Relaxed surfaces of ZnBeP4 (P43)

Miller indices refer to the conventional cell with roughly a = 4.9 Å, c = 17.7 Å. A slab's termination, or an adsorbate's site, needn't be the most stable one. Unless it was free, the lattice is the bulk crystal's, which may come from another functional.

A (110) slab with CO added as an adsorbate (12 Be, 1 C, 1 O, 48 P and 12 Zn atoms), relaxed in r2SCAN with the first 54 atoms held:
74
Lattice="6.9757 0 0 0 17.7494 0 0 0 25.5707" pbc="T T F"
P 6.801 9.919 6.013
P 5.048 11.167 6.176
P 3.427 7.771 6.309
P 5.113 6.45 6.355
P 1.537 10.94 6.429
P 1.82 6.617 6.725
Be 3.379 9.896 6.839
Zn 6.863 7.804 7.005
P 2.325 14.592 7.783
P 1.444 3.182 7.858
P 5.58 12.403 7.904
Zn 1.024 12.689 7.904
P 4.624 5.32 8.147
Be 2.346 5.113 8.188
Zn 6.267 3.708 8.337
Be 4.238 14.006 8.308
P 3.389 9.92 9.106
P 6.908 7.848 9.392
P 5.164 11.072 9.634
P 5.16 15.468 9.636
Zn 0.04 16.802 9.59
Be 3.547 0.961 9.722
P 1.59 11.134 9.689
P 1.826 15.426 9.73
P 1.849 2.21 9.778
P 1.675 6.543 9.828
P 5.306 2.165 9.913
P 5.244 6.56 9.924
Be 6.877 9.856 10.295
P 3.503 16.712 10.288
Zn 3.442 7.965 10.4
P 0.101 1.087 10.56
P 2.141 12.354 11.424
Be 1.113 14.249 11.424
P 5.855 14.314 11.437
Zn 4.519 12.404 11.467
Zn 2.456 3.529 11.603
P 4.834 3.48 11.646
P 1.121 5.44 11.634
Be 5.863 5.375 11.646
P 6.874 9.962 12.511
Zn 3.534 16.84 12.671
Be 0.099 0.981 12.776
P 3.472 7.837 12.783
P 1.731 15.435 13.146
P 1.67 11.04 13.158
P 5.301 15.417 13.243
P 5.15 6.551 13.341
P 5.127 11.085 13.293
P 1.812 2.197 13.436
P 5.386 2.259 13.381
P 1.816 6.593 13.435
P 0.068 16.723 13.678
P 3.586 1.045 13.965
Zn 6.937 7.924 13.468
Be 3.42 9.797 13.661
Zn 0.737 12.593 14.706
Be 2.736 5.131 14.764
Be 4.64 14.003 14.883
P 2.367 14.205 14.926
P 1.397 3.528 15.168
Zn 5.955 3.814 15.169
P 5.567 12.087 15.192
P 4.652 5.716 15.287
C 3.371 9.55 15.393
Zn 0.118 16.686 16.062
Be 3.602 1.024 16.233
P 5.168 15.494 16.358
O 3.354 9.331 16.499
P 5.443 2.067 16.643
P 1.872 15.336 16.715
P 3.56 16.652 16.756
P 1.932 2.294 16.896
P 0.179 1.048 17.063

A (110) slab with CO added as an adsorbate (12 Be, 1 C, 1 O, 48 P and 12 Zn atoms), relaxed in r2SCAN with the first 54 atoms held:
74
Lattice="6.9757 0 0 0 17.7494 0 0 0 25.5707" pbc="T T F"
P 6.801 9.919 6.013
P 5.048 11.167 6.176
P 3.427 7.771 6.309
P 5.113 6.45 6.355
P 1.537 10.94 6.429
P 1.82 6.617 6.725
Be 3.379 9.896 6.839
Zn 6.863 7.804 7.005
P 2.325 14.592 7.783
P 1.444 3.182 7.858
P 5.58 12.403 7.904
Zn 1.024 12.689 7.904
P 4.624 5.32 8.147
Be 2.346 5.113 8.188
Zn 6.267 3.708 8.337
Be 4.238 14.006 8.308
P 3.389 9.92 9.106
P 6.908 7.848 9.392
P 5.164 11.072 9.634
P 5.16 15.468 9.636
Zn 0.04 16.802 9.59
Be 3.547 0.961 9.722
P 1.59 11.134 9.689
P 1.826 15.426 9.73
P 1.849 2.21 9.778
P 1.675 6.543 9.828
P 5.306 2.165 9.913
P 5.244 6.56 9.924
Be 6.877 9.856 10.295
P 3.503 16.712 10.288
Zn 3.442 7.965 10.4
P 0.101 1.087 10.56
P 2.141 12.354 11.424
Be 1.113 14.249 11.424
P 5.855 14.314 11.437
Zn 4.519 12.404 11.467
Zn 2.456 3.529 11.603
P 4.834 3.48 11.646
P 1.121 5.44 11.634
Be 5.863 5.375 11.646
P 6.874 9.962 12.511
Zn 3.534 16.84 12.671
Be 0.099 0.981 12.776
P 3.472 7.837 12.783
P 1.731 15.435 13.146
P 1.67 11.04 13.158
P 5.301 15.417 13.243
P 5.15 6.551 13.341
P 5.127 11.085 13.293
P 1.812 2.197 13.436
P 5.386 2.259 13.381
P 1.816 6.593 13.435
P 0.068 16.723 13.678
P 3.586 1.045 13.965
Be 3.428 9.838 13.336
Zn 6.922 7.992 13.74
Zn 0.712 12.581 14.732
Be 2.725 5.125 14.752
Be 4.63 13.985 14.887
P 2.351 14.195 14.924
P 1.388 3.524 15.168
Zn 5.947 3.809 15.168
P 5.535 12.051 15.215
P 4.634 5.704 15.28
C 6.812 8.421 15.778
Zn 0.111 16.681 16.061
Be 3.596 1.019 16.231
P 5.162 15.483 16.357
P 5.435 2.064 16.646
P 1.864 15.329 16.714
P 3.553 16.644 16.749
P 1.926 2.288 16.894
O 6.799 8.546 16.895
P 0.172 1.044 17.061

A (110) slab with CO added as an adsorbate (12 Be, 1 C, 1 O, 48 P and 12 Zn atoms), relaxed in r2SCAN with the first 54 atoms held:
74
Lattice="6.9757 0 0 0 17.7494 0 0 0 25.5707" pbc="T T F"
P 6.801 9.919 6.013
P 5.048 11.167 6.176
P 3.427 7.771 6.309
P 5.113 6.45 6.355
P 1.537 10.94 6.429
P 1.82 6.617 6.725
Be 3.379 9.896 6.839
Zn 6.863 7.804 7.005
P 2.325 14.592 7.783
P 1.444 3.182 7.858
P 5.58 12.403 7.904
Zn 1.024 12.689 7.904
P 4.624 5.32 8.147
Be 2.346 5.113 8.188
Zn 6.267 3.708 8.337
Be 4.238 14.006 8.308
P 3.389 9.92 9.106
P 6.908 7.848 9.392
P 5.164 11.072 9.634
P 5.16 15.468 9.636
Zn 0.04 16.802 9.59
Be 3.547 0.961 9.722
P 1.59 11.134 9.689
P 1.826 15.426 9.73
P 1.849 2.21 9.778
P 1.675 6.543 9.828
P 5.306 2.165 9.913
P 5.244 6.56 9.924
Be 6.877 9.856 10.295
P 3.503 16.712 10.288
Zn 3.442 7.965 10.4
P 0.101 1.087 10.56
P 2.141 12.354 11.424
Be 1.113 14.249 11.424
P 5.855 14.314 11.437
Zn 4.519 12.404 11.467
Zn 2.456 3.529 11.603
P 4.834 3.48 11.646
P 1.121 5.44 11.634
Be 5.863 5.375 11.646
P 6.874 9.962 12.511
Zn 3.534 16.84 12.671
Be 0.099 0.981 12.776
P 3.472 7.837 12.783
P 1.731 15.435 13.146
P 1.67 11.04 13.158
P 5.301 15.417 13.243
P 5.15 6.551 13.341
P 5.127 11.085 13.293
P 1.812 2.197 13.436
P 5.386 2.259 13.381
P 1.816 6.593 13.435
P 0.068 16.723 13.678
P 3.586 1.045 13.965
Be 3.429 9.838 13.352
Zn 6.937 7.93 13.485
Zn 0.728 12.605 14.738
Be 2.71 5.122 14.762
Be 4.656 14.04 14.904
P 2.365 14.23 14.942
Zn 5.959 3.808 15.12
P 1.392 3.497 15.185
P 5.544 12.084 15.204
P 4.634 5.699 15.289
Zn 0.123 16.912 16.03
Be 3.53 1.093 16.242
P 5.215 15.585 16.347
P 1.847 15.456 16.666
P 3.574 16.702 16.749
P 5.499 2.05 16.799
P 1.967 2.421 16.992
P 0.33 0.994 17.453
C 5.174 2.78 18.323
O 5.042 3.247 19.358

A (110) slab (12 Be, 48 P and 12 Zn atoms), relaxed in HSE06+D4 with the first 54 atoms held:
72
Lattice="6.9757 0 0 0 17.7494 0 0 0 25.5707" pbc="T T F"
P 6.801 9.919 6.013
P 5.048 11.167 6.176
P 3.427 7.771 6.309
P 5.113 6.45 6.355
P 1.537 10.94 6.429
P 1.82 6.617 6.725
Be 3.379 9.896 6.839
Zn 6.863 7.804 7.005
P 2.325 14.592 7.783
P 1.444 3.182 7.858
P 5.58 12.403 7.904
Zn 1.024 12.689 7.904
P 4.624 5.32 8.147
Be 2.346 5.113 8.188
Zn 6.267 3.708 8.337
Be 4.238 14.006 8.308
P 3.389 9.92 9.106
P 6.908 7.848 9.392
P 5.164 11.072 9.634
P 5.16 15.468 9.636
Zn 0.04 16.802 9.59
Be 3.547 0.961 9.722
P 1.59 11.134 9.689
P 1.826 15.426 9.73
P 1.849 2.21 9.778
P 1.675 6.543 9.828
P 5.306 2.165 9.913
P 5.244 6.56 9.924
Be 6.877 9.856 10.295
P 3.503 16.712 10.288
Zn 3.442 7.965 10.4
P 0.101 1.087 10.56
P 2.141 12.354 11.424
Be 1.113 14.249 11.424
P 5.855 14.314 11.437
Zn 4.519 12.404 11.467
Zn 2.456 3.529 11.603
P 4.834 3.48 11.646
P 1.121 5.44 11.634
Be 5.863 5.375 11.646
P 6.874 9.962 12.511
Zn 3.534 16.84 12.671
Be 0.099 0.981 12.776
P 3.472 7.837 12.783
P 1.731 15.435 13.146
P 1.67 11.04 13.158
P 5.301 15.417 13.243
P 5.15 6.551 13.341
P 5.127 11.085 13.293
P 1.812 2.197 13.436
P 5.386 2.259 13.381
P 1.816 6.593 13.435
P 0.068 16.723 13.678
P 3.586 1.045 13.965
Be 3.429 9.84 13.335
Zn 6.934 7.933 13.5
Be 2.739 5.123 14.73
Zn 0.702 12.598 14.723
Be 4.62 13.986 14.835
P 2.361 14.208 14.891
P 1.41 3.524 15.139
Zn 5.964 3.849 15.129
P 5.513 12.076 15.2
P 4.63 5.727 15.276
Zn 0.133 16.675 16.045
Be 3.592 1.027 16.191
P 5.146 15.512 16.255
P 5.455 2.038 16.547
P 1.888 15.312 16.696
P 3.551 16.659 16.667
P 1.942 2.313 16.876
P 0.189 1.059 16.995

A (110) slab with CO added as an adsorbate (12 Be, 1 C, 1 O, 48 P and 12 Zn atoms), relaxed in HSE06+D4 with the first 54 atoms held:
74
Lattice="6.9757 0 0 0 17.7494 0 0 0 25.5707" pbc="T T F"
P 6.801 9.919 6.013
P 5.048 11.167 6.176
P 3.427 7.771 6.309
P 5.113 6.45 6.355
P 1.537 10.94 6.429
P 1.82 6.617 6.725
Be 3.379 9.896 6.839
Zn 6.863 7.804 7.005
P 2.325 14.592 7.783
P 1.444 3.182 7.858
P 5.58 12.403 7.904
Zn 1.024 12.689 7.904
P 4.624 5.32 8.147
Be 2.346 5.113 8.188
Zn 6.267 3.708 8.337
Be 4.238 14.006 8.308
P 3.389 9.92 9.106
P 6.908 7.848 9.392
P 5.164 11.072 9.634
P 5.16 15.468 9.636
Zn 0.04 16.802 9.59
Be 3.547 0.961 9.722
P 1.59 11.134 9.689
P 1.826 15.426 9.73
P 1.849 2.21 9.778
P 1.675 6.543 9.828
P 5.306 2.165 9.913
P 5.244 6.56 9.924
Be 6.877 9.856 10.295
P 3.503 16.712 10.288
Zn 3.442 7.965 10.4
P 0.101 1.087 10.56
P 2.141 12.354 11.424
Be 1.113 14.249 11.424
P 5.855 14.314 11.437
Zn 4.519 12.404 11.467
Zn 2.456 3.529 11.603
P 4.834 3.48 11.646
P 1.121 5.44 11.634
Be 5.863 5.375 11.646
P 6.874 9.962 12.511
Zn 3.534 16.84 12.671
Be 0.099 0.981 12.776
P 3.472 7.837 12.783
P 1.731 15.435 13.146
P 1.67 11.04 13.158
P 5.301 15.417 13.243
P 5.15 6.551 13.341
P 5.127 11.085 13.293
P 1.812 2.197 13.436
P 5.386 2.259 13.381
P 1.816 6.593 13.435
P 0.068 16.723 13.678
P 3.586 1.045 13.965
Zn 6.935 7.93 13.487
Be 3.419 9.802 13.634
Be 2.737 5.122 14.73
Zn 0.727 12.608 14.695
Be 4.627 14 14.835
P 2.374 14.216 14.893
P 1.412 3.523 15.14
Zn 5.967 3.849 15.131
P 5.545 12.103 15.18
P 4.63 5.725 15.276
C 3.383 9.565 15.37
Zn 0.139 16.68 16.043
Be 3.595 1.031 16.192
P 5.155 15.517 16.264
P 5.46 2.038 16.548
O 3.372 9.357 16.471
P 1.896 15.319 16.696
P 3.558 16.665 16.667
P 1.946 2.317 16.878
P 0.194 1.06 17
